Relaxed point defects in RuMg9TlRb3F30N6H24 (P1)

Each is one defect in a periodic cell, named by the atoms that it adds and removes. Nearby atoms may have rearranged, and its site needn't be the most stable one. Unless it was free, the lattice is the bulk crystal's, which may come from another functional.

One F vacancy (F29H24Mg9N6Rb3RuTl, charge +1), loosely relaxed in r2SCAN:
73
Lattice="-9.0809 0.0205 0.0152 1.8297 0.7907 -8.8767 3.6515 -8.3551 -0.0065" pbc="T T T"
Ru -3.58 -7.531 -8.854
H 1.696 -1.894 -8.743
F -1.658 -6.645 -8.457
N 0.951 -2.525 -8.436
H -3.119 -4.096 -8.316
H 1.339 -3.46 -8.272
F -1.806 -1.734 -7.994
F 4.468 -5.936 -7.944
Mg 0.059 -6.058 -7.736
F 1.779 -5.108 -7.646
H 0.553 -2.187 -7.551
Rb -4.538 -0.982 -7.533
H 3.281 -7.097 -7.235
F -0.801 -4.35 -7.165
H -1.058 -0.275 -7.175
Mg 3.612 -4.328 -7.11
F -7.232 -0.223 -7.005
F -3.6 -3.592 -6.721
N -0.867 0.579 -6.641
H 1.899 -7.393 -6.305
Mg -1.799 -2.733 -6.269
F -6.305 -2.764 -6.159
F 0.079 -7.007 -6.095
Tl -2.77 -6.214 -5.825
F 0.027 -1.997 -5.827
H -0.274 0.361 -5.831
H 0.406 -4.338 -5.728
F 3.597 -5.371 -5.361
F -2.725 -1.204 -5.324
Mg 1.82 -1.239 -5.289
H 1.858 -4.978 -5.146
N 0.948 -4.574 -4.89
H -5.15 -2.811 -4.83
F -5.463 -0.397 -4.777
F -1.833 -3.728 -4.56
F 0.884 0.383 -4.459
H 1.129 -3.715 -4.353
Mg -3.607 0.345 -4.377
H 0.428 -5.253 -4.324
H -3.662 -3.38 -4.333
F 1.838 -7.184 -3.961
N -4.555 -2.999 -4.013
Mg 3.644 -6.356 -3.607
F 1.759 -2.274 -3.563
F -0.868 -6.342 -3.483
H -4.378 -2.127 -3.504
H -5.047 -3.667 -3.408
F -3.535 -5.609 -3.057
Rb -0.902 -1.386 -3.1
H -5.97 -0.158 -3.079
Mg -1.787 -4.666 -2.913
F -6.293 -4.749 -2.69
F -3.645 -0.679 -2.647
H -3.093 -7.215 -2.396
F -0.041 -4.046 -2.202
N -6.367 0.202 -2.201
H -7.119 -0.412 -1.872
F -5.396 -7.241 -1.803
Mg 1.825 -3.263 -1.798
F -2.649 -3.309 -1.712
H -1.994 -8.133 -1.473
Rb 0.974 -6.586 -1.345
F -5.424 -2.442 -1.323
H -4.876 -5.774 -0.883
H -4.904 -4.082 -0.9
F -8.107 -1.619 -0.921
Mg -3.65 -1.622 -0.888
F -1.87 -0.831 -0.454
N -4.576 -4.918 -0.399
H -3.564 -4.877 -0.344
H -1.596 -3.331 -0.296
F -0.942 -8.248 -0.044
F 1.809 -4.184 -0.014

One F vacancy (F29H24Mg9N6Rb3RuTl, charge -1), relaxed in r2SCAN:
73
Lattice="-9.0809 0.0205 0.0152 1.8297 0.7907 -8.8767 3.6515 -8.3551 -0.0065" pbc="T T T"
F 3.639 -3.376 -8.864
H 1.626 -1.818 -8.757
Ru -3.368 -7.413 -8.715
N 0.912 -2.488 -8.455
H -2.965 -4.076 -8.311
H 1.318 -3.422 -8.33
Mg 0.037 -5.921 -7.989
F 4.426 -5.863 -7.957
F -1.841 -1.767 -7.939
F 1.8 -5.075 -7.602
H 0.527 -2.173 -7.558
Rb -4.525 -0.999 -7.511
H 3.37 -7.153 -7.31
H -1.041 -0.287 -7.218
F -0.815 -4.311 -7.074
Mg 3.609 -4.327 -7.081
F 1.848 -0.362 -6.984
F -3.6 -3.574 -6.68
N -0.846 0.582 -6.708
H 1.913 -7.331 -6.467
F 0.157 -6.961 -6.226
Tl -2.613 -6.288 -6.203
Mg -1.809 -2.761 -6.169
F -6.294 -2.774 -6.113
H -0.315 0.38 -5.852
F 0.013 -2.011 -5.769
H 0.38 -4.382 -5.731
F 3.53 -5.364 -5.347
F -2.711 -1.184 -5.3
Mg 1.815 -1.237 -5.257
H 1.821 -5.002 -5.111
N 0.909 -4.587 -4.876
H -5.068 -2.856 -4.833
F -5.437 -0.41 -4.809
F -1.828 -3.72 -4.397
H 1.079 -3.718 -4.358
F 0.839 0.336 -4.441
Mg -3.598 0.396 -4.43
H 0.363 -5.238 -4.299
H -3.611 -3.45 -4.229
F 1.856 -7.19 -3.962
N -4.512 -3.021 -3.986
Mg -5.392 -6.333 -3.602
F -0.79 -6.349 -3.525
F 1.779 -2.258 -3.541
H -4.332 -2.128 -3.511
H -5.045 -3.65 -3.375
F -3.6 -5.589 -3.062
H -5.998 -0.123 -3.112
Rb -0.91 -1.369 -2.99
Mg -1.802 -4.793 -2.687
F -6.311 -4.745 -2.685
F -3.709 -0.666 -2.702
H -3.105 -7.172 -2.405
N -2.729 -8.114 -2.238
F 0.005 -3.993 -2.196
H -7.125 -0.363 -1.862
F -5.36 -7.2 -1.786
Mg 1.827 -3.259 -1.773
F -2.726 -3.236 -1.738
H -1.99 -8.077 -1.526
Rb 0.972 -6.612 -1.32
F -5.441 -2.467 -1.326
F -1.837 -5.747 -0.87
H -4.829 -4.128 -0.925
F -8.018 -1.607 -0.881
Mg -3.71 -1.638 -0.892
H -4.935 -5.816 -0.82
H -3.502 -5.052 -0.494
F -2.039 -0.859 -0.509
N -4.519 -4.963 -0.417
H -1.656 -3.311 -0.292
F -1.013 -8.322 -0.06

One N vacancy (F30H24Mg9N5Rb3RuTl, charge +1), loosely relaxed in r2SCAN:
73
Lattice="-9.0809 0.0205 0.0152 1.8297 0.7907 -8.8767 3.6515 -8.3551 -0.0065" pbc="T T T"
Ru -3.582 -7.536 -8.834
N 1.009 -2.487 -8.548
F -1.679 -6.647 -8.36
H -3.021 -4.15 -8.339
H 1.359 -3.43 -8.345
Mg 0.131 -5.966 -7.96
F 4.482 -5.942 -7.946
F -1.77 -1.766 -7.9
H 0.727 -2.009 -7.694
F 1.827 -5.07 -7.575
Rb -4.539 -0.958 -7.561
H 3.329 -7.145 -7.278
Mg 3.595 -4.347 -7.072
H -1.103 -0.273 -7.148
F 1.796 -0.308 -6.994
F -0.61 -4.22 -6.883
F -3.612 -3.62 -6.721
N -0.865 0.596 -6.653
H 1.919 -7.291 -6.373
H -0.003 -3.424 -6.335
F 0.142 -6.948 -6.191
Mg -1.989 -2.755 -6.171
F -6.233 -2.738 -6.136
Tl -2.797 -6.221 -5.824
F 0.12 -2.374 -5.811
H -0.288 0.405 -5.823
F -5.374 -5.376 -5.339
F -2.686 -1.207 -5.315
Mg -7.145 -1.244 -5.215
H 1.068 -4.975 -4.904
H -5.097 -2.869 -4.817
F -5.389 -0.324 -4.79
Mg -3.516 0.315 -4.481
F 0.872 0.313 -4.487
H 0.911 -4.443 -4.379
F -1.891 -3.752 -4.419
H -3.645 -3.431 -4.177
H 0.062 -5.502 -4.119
F 1.847 -7.184 -3.978
N -4.555 -3.015 -3.955
F -0.62 -6.117 -3.718
Mg 3.644 -6.347 -3.628
F -7.227 -2.186 -3.508
H -4.404 -2.126 -3.468
H -5.098 -3.655 -3.362
F -3.526 -5.64 -3.098
Rb -0.87 -1.395 -3.072
H -5.943 -0.147 -3.039
F -6.266 -4.768 -2.673
F -3.651 -0.589 -2.681
Mg -1.859 -4.652 -2.593
H -3.09 -7.203 -2.348
F 0.012 -3.998 -2.274
N -2.696 -8.138 -2.177
H -7.089 -0.417 -1.852
F -5.394 -7.267 -1.799
Mg 1.876 -3.267 -1.828
F -2.719 -3.145 -1.708
H -1.978 -8.099 -1.444
Rb 0.971 -6.556 -1.321
F -5.4 -2.442 -1.291
H -4.968 -5.778 -0.911
F -1.804 -5.704 -0.862
H -4.761 -4.105 -0.891
F -8.086 -1.616 -0.917
Mg -3.653 -1.584 -0.866
H -3.501 -5.144 -0.47
F -1.86 -0.818 -0.452
N -4.515 -4.99 -0.431
H -1.615 -3.316 -0.32
H -0.076 -2.717 -0.103
F -0.886 -8.327 -0.034
F 1.827 -4.176 -0.011

One N vacancy (F30H24Mg9N5Rb3RuTl, charge -1), loosely relaxed in r2SCAN:
73
Lattice="-9.0809 0.0205 0.0152 1.8297 0.7907 -8.8767 3.6515 -8.3551 -0.0065" pbc="T T T"
Ru -3.592 -7.534 -8.856
F -1.71 -6.697 -8.393
H -2.966 -4.106 -8.304
H 2.056 -2.421 -8.338
H 1.803 -1.745 -8.263
H 0.034 -2.731 -8.238
Mg 0.066 -5.901 -7.98
F 4.467 -5.965 -7.922
F -1.919 -1.695 -7.919
Rb -4.577 -0.964 -7.551
F 1.84 -5.166 -7.549
H 3.319 -7.155 -7.242
H -1.095 -0.301 -7.174
Mg 3.592 -4.338 -7.113
F -0.913 -4.435 -6.962
F -7.254 -0.109 -6.94
F -3.6 -3.6 -6.692
N -0.901 0.568 -6.662
H 1.857 -7.339 -6.436
F 0.093 -6.982 -6.218
Mg -1.792 -2.756 -6.204
F -6.247 -2.769 -6.09
Tl -2.708 -6.164 -5.77
H -0.38 0.357 -5.804
H 0.386 -4.359 -5.743
F -0.012 -2.004 -5.732
F 3.594 -5.372 -5.343
Mg 1.785 -1.251 -5.324
F -2.741 -1.205 -5.3
H 1.817 -5.012 -5.149
N 0.926 -4.574 -4.895
H -5.083 -2.828 -4.823
F -5.457 -0.384 -4.816
F -1.864 -3.772 -4.423
H 1.127 -3.711 -4.377
Mg -3.605 0.386 -4.44
F 0.846 0.356 -4.436
H 0.373 -5.214 -4.313
H -3.614 -3.398 -4.21
F 1.833 -7.177 -3.98
N -4.525 -2.991 -3.975
Mg 3.64 -6.358 -3.61
F -0.839 -6.329 -3.57
F 1.796 -2.267 -3.579
H -4.357 -2.108 -3.483
H -5.048 -3.63 -3.367
F -3.607 -5.615 -3.1
Rb -0.922 -1.414 -3.062
H -5.961 -0.114 -3.131
F -6.308 -4.752 -2.69
F -3.663 -0.622 -2.675
Mg -1.806 -4.739 -2.63
H -3.071 -7.185 -2.402
N -2.685 -8.123 -2.247
F 0.013 -3.991 -2.23
F -2.798 -3.181 -1.866
H -7.068 -0.405 -1.891
F -5.443 -7.26 -1.818
Mg 1.817 -3.244 -1.777
H -1.941 -8.081 -1.541
Rb 0.913 -6.555 -1.327
F -5.434 -2.454 -1.316
F -8.02 -1.49 -1.049
F -1.84 -5.796 -0.919
H -4.798 -4.125 -0.9
Mg -3.638 -1.651 -0.874
H -4.937 -5.796 -0.841
H -3.482 -5.081 -0.471
F -1.894 -0.805 -0.47
N -4.5 -4.975 -0.408
F -0.923 -8.33 -0.064
F -7.137 -4.233 -0.025
H -1.792 -3.861 -0.006

One Mg vacancy (F30H24Mg8N6Rb3RuTl, charge -2), loosely relaxed in r2SCAN:
73
Lattice="-9.0809 0.0205 0.0152 1.8297 0.7907 -8.8767 3.6515 -8.3551 -0.0065" pbc="T T T"
H 1.942 -2.302 -8.703
F -1.748 -6.77 -8.416
N 1.103 -2.74 -8.317
H -3.084 -3.967 -8.2
F 4.535 -6.081 -7.976
Mg -0.049 -5.985 -7.983
H 1.377 -3.715 -8.034
F -1.735 -1.705 -7.974
F 1.64 -5.237 -7.638
H 0.786 -2.236 -7.485
Rb -4.576 -1.13 -7.517
H -0.997 -0.112 -7.261
H 3.31 -6.9 -7.163
F -0.825 -4.342 -7.047
F 1.791 -0.228 -7.009
N 2.749 -7.631 -6.684
F -3.363 -3.508 -6.665
H 1.812 -7.266 -6.476
F 0.046 -7.009 -6.221
Mg -1.705 -2.701 -6.198
F -6.363 -2.571 -6.024
Tl -2.976 -5.973 -5.892
H 0.561 -4.481 -5.853
H -0.43 0.479 -5.805
F 0.025 -1.924 -5.748
F -2.687 -1.139 -5.306
F 3.64 -5.496 -5.189
H 2.072 -4.93 -5.241
Mg -7.266 -1.099 -5.242
N 1.121 -4.573 -4.999
H -5.218 -2.896 -4.986
F -5.465 -0.305 -4.753
H 1.236 -3.653 -4.566
H -3.675 -3.37 -4.451
Mg 0.023 -7.923 -4.431
H 0.641 -5.202 -4.352
F -1.832 -3.734 -4.415
F 0.841 0.363 -4.379
N -4.59 -3.025 -4.15
F 1.804 -7.183 -3.91
F 1.773 -2.185 -3.567
H -4.454 -2.145 -3.648
Mg 3.629 -6.386 -3.524
F -0.829 -6.326 -3.531
H -5.031 -3.708 -3.529
Rb -0.947 -1.41 -3.075
H -5.978 -0.07 -3.094
F -3.603 -5.612 -3.042
Mg -1.8 -4.775 -2.676
F -6.3 -4.749 -2.705
F -3.662 -0.649 -2.689
H -3.077 -7.172 -2.299
F -0.001 -3.986 -2.312
N -2.716 -8.128 -2.197
Mg 1.84 -3.222 -1.906
H -7.119 -0.407 -1.896
F 3.628 -7.318 -1.812
F -2.687 -3.22 -1.726
H -1.984 -8.152 -1.474
F -5.398 -2.429 -1.415
Rb 0.926 -6.487 -1.202
F -8.092 -1.617 -1.016
F -1.906 -5.746 -0.891
H -4.957 -4.152 -0.882
Mg -3.656 -1.647 -0.915
H -5.098 -5.796 -0.632
F -1.921 -0.833 -0.494
H -3.624 -5.055 -0.417
N -4.637 -4.942 -0.314
F -7.25 -4.034 -0.216
H -1.468 -3.544 -0.145
F -4.633 -0.04 -0.084
Ru -0.02 -0.078 -0.002

One Ru vacancy (F30H24Mg9N6Rb3Tl, charge -2), relaxed in r2SCAN:
73
Lattice="-9.0809 0.0205 0.0152 1.8297 0.7907 -8.8767 3.6515 -8.3551 -0.0065" pbc="T T T"
H 1.663 -1.689 -8.867
N 0.973 -2.368 -8.497
H 1.395 -3.288 -8.354
F -1.594 -6.621 -8.306
H -2.999 -4.3 -8.342
Mg 0.101 -5.874 -7.967
F -1.866 -1.771 -7.952
F 4.428 -5.846 -7.83
F 1.816 -5.014 -7.577
H 0.613 -2.019 -7.605
Rb -4.621 -0.889 -7.591
H 3.464 -7.074 -7.287
H -0.942 -0.216 -7.341
Mg -5.457 -4.27 -7.069
F -0.803 -4.277 -7.04
F -7.216 -0.269 -6.859
N 2.868 -7.747 -6.76
F -3.603 -3.536 -6.671
H 1.961 -7.343 -6.503
F 0.179 -6.946 -6.207
Mg -1.812 -2.735 -6.196
Tl -2.783 -6.326 -6.113
F -6.269 -2.748 -6.113
H -0.279 0.337 -5.903
H 0.341 -4.371 -5.731
F 0 -1.991 -5.745
F 3.548 -5.326 -5.33
F -2.735 -1.181 -5.311
Mg 1.821 -1.233 -5.243
H 1.8 -4.987 -5.14
N 0.893 -4.577 -4.887
H -5.032 -2.832 -4.843
F -5.444 -0.388 -4.751
F -1.839 -3.739 -4.416
H 1.068 -3.712 -4.366
Mg -3.606 0.401 -4.439
F 0.854 0.364 -4.448
H 0.364 -5.236 -4.302
H -3.585 -3.423 -4.212
F 1.832 -7.174 -4.005
N -4.491 -2.994 -3.987
Mg 3.664 -6.343 -3.642
F 1.798 -2.277 -3.573
F -0.81 -6.355 -3.55
H -4.316 -2.097 -3.515
H -5.034 -3.617 -3.38
F -3.568 -5.593 -3.143
Rb -0.891 -1.337 -2.951
H -6.072 -0.163 -2.953
Mg -1.787 -4.806 -2.68
F -6.302 -4.725 -2.726
F -3.708 -0.665 -2.703
H -3.26 -7.257 -2.267
F 0.021 -4.044 -2.245
N -6.474 0.189 -2.079
F -5.411 -7.166 -1.924
F -2.73 -3.26 -1.754
Mg 1.836 -3.296 -1.799
H -7.19 -0.455 -1.692
H -2.082 -8.063 -1.379
Rb 1.05 -6.669 -1.275
F -5.424 -2.505 -1.332
F -8.048 -1.737 -0.984
H -4.943 -5.999 -0.895
F -1.77 -5.711 -0.883
H -4.828 -4.294 -0.918
Mg -3.713 -1.659 -0.892
H -3.511 -5.231 -0.492
F -2.043 -0.909 -0.507
N -4.531 -5.149 -0.442
H -1.621 -3.233 -0.301
F -0.931 -8.32 -0.059
F -7.245 -4.168 0.011

One Tl vacancy (F30H24Mg9N6Rb3Ru, charge -1), relaxed in r2SCAN:
73
Lattice="-9.0809 0.0205 0.0152 1.8297 0.7907 -8.8767 3.6515 -8.3551 -0.0065" pbc="T T T"
Ru -3.595 -7.531 -8.851
H 1.662 -1.915 -8.742
F -1.712 -6.715 -8.419
N 0.929 -2.553 -8.425
H -2.943 -4.168 -8.284
H 1.318 -3.494 -8.282
Mg 0.013 -5.917 -7.955
F 4.475 -5.943 -7.958
F -1.802 -1.736 -7.962
F 1.829 -5.088 -7.608
H 0.547 -2.22 -7.533
Rb -4.535 -0.935 -7.524
H 3.349 -7.107 -7.251
H -1.031 -0.271 -7.175
Mg -5.415 -4.328 -7.072
F -0.815 -4.312 -7.071
F 1.838 -0.264 -7.048
N 2.792 -7.75 -6.675
F -3.593 -3.564 -6.712
H 1.884 -7.332 -6.435
F 0.152 -6.957 -6.238
Mg -1.815 -2.792 -6.2
F -6.276 -2.737 -6.157
H 0.345 -4.39 -5.754
F 0.023 -1.988 -5.796
H -0.323 0.412 -5.814
F 3.546 -5.344 -5.354
F -2.723 -1.188 -5.326
Mg -7.241 -1.148 -5.289
H 1.803 -4.993 -5.15
N 0.896 -4.575 -4.905
H -5.079 -2.84 -4.845
F -5.438 -0.392 -4.797
Mg 0.028 -7.929 -4.474
F 0.853 0.364 -4.456
F -1.855 -3.744 -4.42
H 1.075 -3.696 -4.407
H 0.357 -5.218 -4.311
H -3.614 -3.435 -4.257
F 1.842 -7.172 -3.985
N -4.512 -3.004 -4.003
Mg -5.399 -6.325 -3.637
F -0.82 -6.336 -3.553
F 1.791 -2.239 -3.57
H -4.328 -2.109 -3.536
H -5.037 -3.629 -3.382
F -3.605 -5.603 -3.076
Rb -0.917 -1.394 -3.101
H -5.971 -0.101 -3.117
Mg -1.808 -4.79 -2.703
F -6.295 -4.745 -2.69
F -3.657 -0.648 -2.687
H -3.096 -7.17 -2.406
N -2.718 -8.113 -2.24
F 0.009 -3.989 -2.225
H -7.116 -0.379 -1.91
F -5.438 -7.257 -1.827
Mg 1.839 -3.257 -1.805
F -2.7 -3.204 -1.727
H -1.996 -8.08 -1.509
Rb 0.929 -6.564 -1.347
F -5.429 -2.456 -1.318
F -1.825 -5.726 -0.88
H -4.811 -4.152 -0.868
F -8.101 -1.624 -0.93
Mg -3.666 -1.617 -0.891
H -4.96 -5.824 -0.841
H -3.495 -5.125 -0.496
F -1.897 -0.823 -0.477
N -4.511 -5.013 -0.4
H -1.637 -3.378 -0.264
F -0.927 -8.325 -0.08
F -7.248 -4.155 0.005

One interstitial F atom (F31H24Mg9N6Rb3RuTl, charge +1), loosely relaxed in r2SCAN:
75
Lattice="-9.0809 0.0205 0.0152 1.8297 0.7907 -8.8767 3.6515 -8.3551 -0.0065" pbc="T T T"
F -5.384 -3.39 -8.862
H 1.801 -2.131 -8.662
H -3.032 -3.788 -8.415
N 0.964 -2.645 -8.396
F -1.613 -7.235 -8.228
H 1.219 -3.631 -8.247
Mg 0.044 -5.995 -7.969
F -1.703 -1.689 -7.963
F 4.344 -6.225 -7.848
F 1.83 -5.136 -7.58
H 0.585 -2.276 -7.515
Rb -4.404 -1.16 -7.445
H 3.212 -7.198 -7.168
F 1.846 -0.209 -7.194
F -0.851 -4.42 -7.069
Mg 3.627 -4.399 -7.073
H -1.187 -0.348 -7.08
F -3.567 -3.692 -6.713
N -0.979 0.519 -6.571
H 1.788 -7.395 -6.307
F 0.089 -6.992 -6.183
F -6.274 -2.772 -6.152
Mg -1.764 -2.839 -6.215
F 0.075 -2.049 -5.827
Tl -2.654 -6.169 -5.697
H 0.425 -4.446 -5.746
H -0.42 0.309 -5.74
F 3.608 -5.39 -5.321
F -2.703 -1.283 -5.312
Mg -7.226 -1.254 -5.249
H 1.849 -5.057 -5.094
N 0.939 -4.632 -4.877
H -5.064 -2.862 -4.809
F -5.439 -0.418 -4.812
F 0.91 0.318 -4.497
F -1.859 -3.866 -4.435
H 1.106 -3.755 -4.374
Mg -3.575 0.354 -4.423
H 0.38 -5.271 -4.301
H -3.583 -3.412 -4.225
F 1.854 -7.203 -3.979
N -4.502 -3.033 -3.966
Mg 3.662 -6.444 -3.62
F -0.843 -6.371 -3.533
F 1.805 -2.29 -3.536
H -4.364 -2.154 -3.457
H -5.006 -3.71 -3.385
Rb -0.921 -1.57 -3.229
H -5.926 -0.055 -3.116
F -3.619 -5.656 -3.044
F -3.584 -0.623 -2.662
F -6.233 -4.826 -2.607
Mg -1.787 -4.808 -2.611
H -3.069 -7.172 -2.331
N -2.685 -8.121 -2.227
F 0.042 -4.014 -2.185
F 3.517 -7.798 -1.971
H -7.075 -0.421 -1.972
Mg 1.869 -3.284 -1.801
F -2.615 -3.112 -1.729
H -1.968 -8.141 -1.492
F -5.475 -2.218 -1.353
Rb 0.948 -6.542 -1.349
H -4.986 -4.978 -1.151
Mg -3.581 -1.502 -0.893
F -1.873 -5.756 -0.837
F -8.162 -1.562 -0.83
H -4.659 -3.449 -0.744
H -3.493 -4.667 -0.497
N -4.481 -4.411 -0.473
F -1.694 -0.764 -0.421
F -4.772 -6.558 -0.29
H -1.558 -3.355 -0.273
Ru -5.355 -8.298 -0.006
F -0.832 -8.306 -0.048

One interstitial F atom (F31H24Mg9N6Rb3RuTl, charge -1), loosely relaxed in r2SCAN:
75
Lattice="-9.0809 0.0205 0.0152 1.8297 0.7907 -8.8767 3.6515 -8.3551 -0.0065" pbc="T T T"
Ru -7.216 0.809 -8.853
H 1.68 -1.882 -8.756
F -1.641 -6.729 -8.467
H -3.035 -4.059 -8.403
N 0.972 -2.549 -8.442
H 1.398 -3.483 -8.316
Mg 0.114 -5.908 -8.007
F -1.758 -1.764 -8.013
F 4.511 -5.97 -7.902
F 1.832 -4.999 -7.763
Rb -4.506 -0.972 -7.565
H 0.585 -2.241 -7.546
H 3.352 -7.264 -7.343
H -1.039 -0.422 -7.263
F -0.844 -4.331 -7.102
F -7.196 -0.297 -7.026
Mg -5.406 -4.44 -6.86
F -3.533 -3.467 -6.883
N -0.854 0.452 -6.762
H 1.92 -7.44 -6.515
F 0.192 -6.972 -6.25
Mg -1.819 -2.765 -6.231
F -6.243 -2.779 -6.088
Tl -2.53 -6.251 -5.867
H -0.327 0.273 -5.903
F 0.029 -2 -5.803
H 0.167 -4.275 -5.678
F 2.709 -5.766 -5.613
Mg -7.226 -1.215 -5.279
F -2.694 -1.19 -5.333
H 1.574 -5.053 -5.171
F -4.368 -4.952 -5.135
N 0.723 -4.515 -4.855
H -5.014 -2.683 -4.771
F -5.398 -0.396 -4.806
F 4.555 -7.949 -4.544
Mg 0.116 -7.942 -4.445
F -1.862 -3.748 -4.424
H 1.001 -3.67 -4.357
H 0.165 -5.114 -4.245
H -3.605 -3.323 -4.171
F 1.854 -7.268 -3.859
Mg -5.397 -6.182 -3.872
N -4.476 -2.85 -3.916
F 1.798 -2.205 -3.551
F -0.845 -6.361 -3.535
H -4.286 -1.97 -3.431
H -5.03 -3.482 -3.333
Rb -0.868 -1.374 -3.092
H -5.949 -0.116 -3.09
F -3.547 -5.678 -2.931
F -6.27 -4.699 -2.784
F -3.625 -0.601 -2.653
Mg -1.809 -4.771 -2.639
H -3.106 -7.187 -2.386
N -2.701 -8.127 -2.22
F 0.014 -3.98 -2.214
H -7.078 -0.412 -1.883
F -5.404 -7.273 -1.785
Mg 1.863 -3.265 -1.797
F -2.678 -3.172 -1.741
H -1.972 -8.076 -1.501
Rb 1.009 -6.534 -1.348
F -5.408 -2.413 -1.334
H -4.73 -4.172 -1.032
H -4.945 -5.829 -0.927
F -1.795 -5.717 -0.877
F -8.079 -1.618 -0.937
Mg -3.633 -1.6 -0.897
H -3.499 -5.153 -0.485
N -4.513 -5.005 -0.483
F -1.848 -0.821 -0.484
H -1.601 -3.379 -0.271
F -0.867 -8.324 -0.069
F -7.21 -4.149 -0.023

One interstitial N atom (F30H24Mg9N7Rb3RuTl, charge +1), loosely relaxed in r2SCAN:
75
Lattice="-9.0809 0.0205 0.0152 1.8297 0.7907 -8.8767 3.6515 -8.3551 -0.0065" pbc="T T T"
F -5.435 -3.303 -8.843
H 1.785 -2.123 -8.764
F -1.458 -7.043 -8.612
H -2.995 -4.01 -8.359
N 0.912 -2.537 -8.444
H 1.099 -3.517 -8.169
N -3.645 -6.16 -8.084
Mg 0.073 -5.943 -7.964
F -1.73 -1.753 -7.981
F 3.638 -5.855 -7.883
H 0.562 -2.047 -7.619
Rb -4.385 -1.049 -7.503
F 1.579 -4.856 -7.43
H 3.087 -7.125 -7.188
F -7.072 -0.279 -7.178
F -0.999 -4.453 -7.057
H -1.134 -0.364 -7.101
Mg 3.498 -4.186 -7.011
F -3.62 -3.613 -6.691
N -0.995 0.509 -6.584
H 1.738 -7.495 -6.302
F 0.057 -6.978 -6.201
Mg -1.788 -2.803 -6.213
F -6.28 -2.636 -6.091
F 0.05 -1.996 -5.807
H -0.411 0.346 -5.761
H 0.451 -4.404 -5.742
Tl -2.653 -6.114 -5.615
F 3.589 -5.289 -5.286
F -2.706 -1.238 -5.303
Mg -7.243 -1.187 -5.237
H 1.832 -5.001 -5.026
N 0.917 -4.57 -4.845
H -5.071 -2.761 -4.768
F -5.425 -0.353 -4.821
F 0.902 0.384 -4.494
F -1.862 -3.811 -4.428
H 1.07 -3.682 -4.357
Mg -3.565 0.371 -4.431
H 0.336 -5.194 -4.277
H -3.597 -3.369 -4.234
F 1.877 -7.19 -3.965
N -4.498 -2.975 -3.945
Mg -5.41 -6.339 -3.623
F -0.868 -6.34 -3.582
F 1.825 -2.244 -3.54
H -5.007 -3.65 -3.368
H -4.32 -2.117 -3.414
Rb -0.889 -1.445 -3.156
H -5.828 -0.054 -3.171
F -3.586 -5.623 -3.085
F -3.578 -0.616 -2.653
F -6.245 -4.811 -2.615
Mg -1.792 -4.75 -2.616
H -3.043 -7.24 -2.362
N -6.246 0.197 -2.267
F 0.025 -3.99 -2.227
H -6.935 -0.511 -2.013
F -5.29 -7.452 -1.811
Mg -7.194 -3.262 -1.784
F -2.652 -3.125 -1.729
H -1.883 -8.124 -1.537
Rb 0.888 -6.508 -1.432
F -5.378 -2.386 -1.316
H -5.003 -5.475 -1.018
F -8.078 -1.659 -0.974
F -1.858 -5.728 -0.859
H -4.646 -3.876 -0.855
Mg -3.596 -1.552 -0.872
H -3.482 -5.048 -0.48
N -4.482 -4.808 -0.452
F -1.658 -0.713 -0.413
H -1.606 -3.291 -0.327
F -0.754 -8.291 -0.024
Ru -8.889 0.011 0.009

One interstitial N atom (F30H24Mg9N7Rb3RuTl, charge +3), loosely relaxed in r2SCAN:
75
Lattice="-9.0809 0.0205 0.0152 1.8297 0.7907 -8.8767 3.6515 -8.3551 -0.0065" pbc="T T T"
Ru -3.562 -7.445 -8.798
H 1.724 -2.042 -8.778
F -1.748 -6.549 -8.72
N 0.952 -2.61 -8.425
H -2.924 -4.135 -8.343
H 1.283 -3.576 -8.33
F 4.517 -5.919 -8.06
Mg 0.118 -5.923 -8.006
F -1.688 -1.715 -8.023
F 1.867 -5.114 -7.588
Rb -4.357 -1.108 -7.557
H 0.644 -2.286 -7.499
N -2.648 -7.528 -7.165
H 3.078 -6.998 -7.204
H -1.145 -0.232 -7.227
Mg -5.458 -4.255 -7.11
F -0.913 -4.459 -6.996
F 1.547 -0.141 -6.985
N 2.628 -7.738 -6.665
F -3.508 -3.719 -6.666
H 1.698 -7.41 -6.381
F -0.031 -6.959 -6.268
Mg -1.729 -2.719 -6.266
F -6.269 -2.691 -6.155
F 0.084 -2.001 -5.8
H -0.46 0.402 -5.829
H 0.386 -4.359 -5.72
Tl -2.653 -5.857 -5.529
F -5.326 -5.361 -5.435
F -2.686 -1.228 -5.347
H 1.845 -5.006 -5.233
Mg -7.239 -1.284 -5.101
N 0.967 -4.596 -4.908
F -5.488 -0.332 -4.857
H -5.09 -2.815 -4.824
F -1.877 -3.896 -4.515
Mg -3.595 0.355 -4.488
F 0.911 0.396 -4.478
H 1.171 -3.757 -4.355
H 0.458 -5.274 -4.333
H -3.589 -3.287 -4.242
F 1.846 -7.172 -4.014
N -4.518 -2.949 -3.98
F -0.965 -6.305 -3.738
Mg 3.627 -6.344 -3.742
F 1.801 -2.28 -3.463
H -4.401 -2.057 -3.488
H -4.983 -3.628 -3.369
F -3.545 -5.63 -3.299
Rb -0.91 -1.426 -3.143
H -5.86 -0.058 -3.147
F -6.226 -4.839 -2.683
F -3.625 -0.603 -2.689
Mg -1.76 -4.718 -2.599
H -3.069 -7.22 -2.383
N -6.301 0.21 -2.26
F 0.041 -3.981 -2.228
H -7.013 -0.477 -2.013
Mg 1.895 -3.344 -1.805
F -2.666 -3.135 -1.75
F -5.369 -7.367 -1.635
H -1.949 -8.119 -1.514
Rb 0.875 -6.533 -1.416
F -5.443 -2.425 -1.334
H -5.056 -5.512 -1.002
Mg -3.696 -1.598 -0.951
F -1.824 -5.715 -0.887
H -4.699 -3.918 -0.793
F -8.17 -1.476 -0.774
H -3.497 -5.09 -0.57
N -4.492 -4.864 -0.456
F -1.669 -0.672 -0.4
H -1.654 -3.357 -0.22
F -0.889 -8.327 -0.073
F -7.232 -4.148 0.003
